Relaxed structures: In0.125Al0.875As0.9375P0.0625/AlAs0.9375P0.0625 on GaAs(001)

Each layer is strained to the substrate's lattice, and an alloy is one quasirandom cell.

A superlattice of the two layers (Al45As46In3P2), relaxed in r2SCAN:
96
Lattice="7.9917 0 0 0 7.9917 0 0 0 34.2227" pbc="T T T"
Al 0.024 4.008 0.694
Al 3.976 4.013 0.667
Al 0.022 7.978 0.705
Al 3.975 7.973 0.707
As 5.98 4.097 2.037
As 2.018 3.996 2.134
As 5.994 7.89 2.075
As 1.999 7.989 2.171
Al 2.021 2.013 3.578
In 5.97 2.013 3.57
Al 2.011 5.976 3.585
Al 5.978 5.976 3.578
As 0.096 2.097 5.038
As 7.988 5.893 4.971
As 3.997 5.992 5.042
As 3.899 1.995 5.129
Al 0.012 4.004 6.519
Al 3.983 4.011 6.504
In 0.011 7.981 6.522
Al 3.983 7.973 6.507
As 2.006 3.998 7.949
As 5.985 3.987 7.93
As 2.106 0.001 8.042
As 5.886 0.008 8.023
Al 2.056 2.02 9.417
Al 5.934 2.019 9.415
Al 2.016 5.974 9.378
Al 5.973 5.973 9.378
As 0 2.002 10.78
P 3.994 2.018 10.818
As 0.009 5.991 10.763
As 3.983 5.971 10.804
Al 3.979 0.031 12.159
Al 0.017 4.005 12.196
Al 3.979 3.963 12.198
Al 0.016 7.983 12.187
As 5.985 7.906 13.544
As 2.005 0.01 13.629
As 1.998 3.985 13.647
As 5.994 4.081 13.562
Al 1.995 1.994 15.078
In 5.997 1.993 15.086
Al 2.005 5.998 15.056
Al 5.986 5.998 15.057
As 0.001 5.999 16.481
As 3.995 5.996 16.496
As 0.102 1.995 16.599
As 3.894 1.997 16.595
Al 0.017 4.023 17.947
Al 3.979 4.018 17.955
Al 0.017 7.966 17.953
Al 3.979 7.971 17.958
As 1.995 4.018 19.39
As 5.997 4 19.35
As 1.995 7.97 19.393
As 5.996 7.988 19.353
Al 1.992 1.999 20.785
Al 6 1.999 20.775
Al 1.997 5.993 20.82
Al 5.995 5.994 20.778
As 3.999 1.999 22.191
As 7.989 1.998 22.216
As 4.007 5.994 22.208
As 7.981 5.994 22.214
Al 3.999 0.004 23.616
Al 3.999 3.993 23.615
Al 7.988 4.003 23.635
Al 7.988 7.985 23.635
As 2.008 4.005 25.039
As 5.984 4.004 25.044
As 2.007 7.983 25.041
As 5.985 7.984 25.045
Al 2.002 1.999 26.44
Al 5.99 1.999 26.441
Al 2.043 5.993 26.478
Al 5.95 5.993 26.479
As 7.99 2 27.848
As -0.001 5.992 27.85
As 3.998 1.999 27.855
P 3.997 5.993 27.856
Al 4 4.036 29.231
Al 4 7.952 29.227
Al 7.989 0.001 29.258
Al 7.989 3.996 29.265
As 2.005 0.003 30.649
As 2.007 3.994 30.658
As 5.986 4.001 30.675
As 5.988 7.986 30.667
Al 2.007 1.994 32.08
Al 5.987 1.994 32.089
Al 1.995 5.998 32.055
Al 5.998 5.998 32.095
As 0.005 1.994 33.509
As 3.993 1.987 33.515
As 0.023 5.997 33.49
As 3.975 6.004 33.477
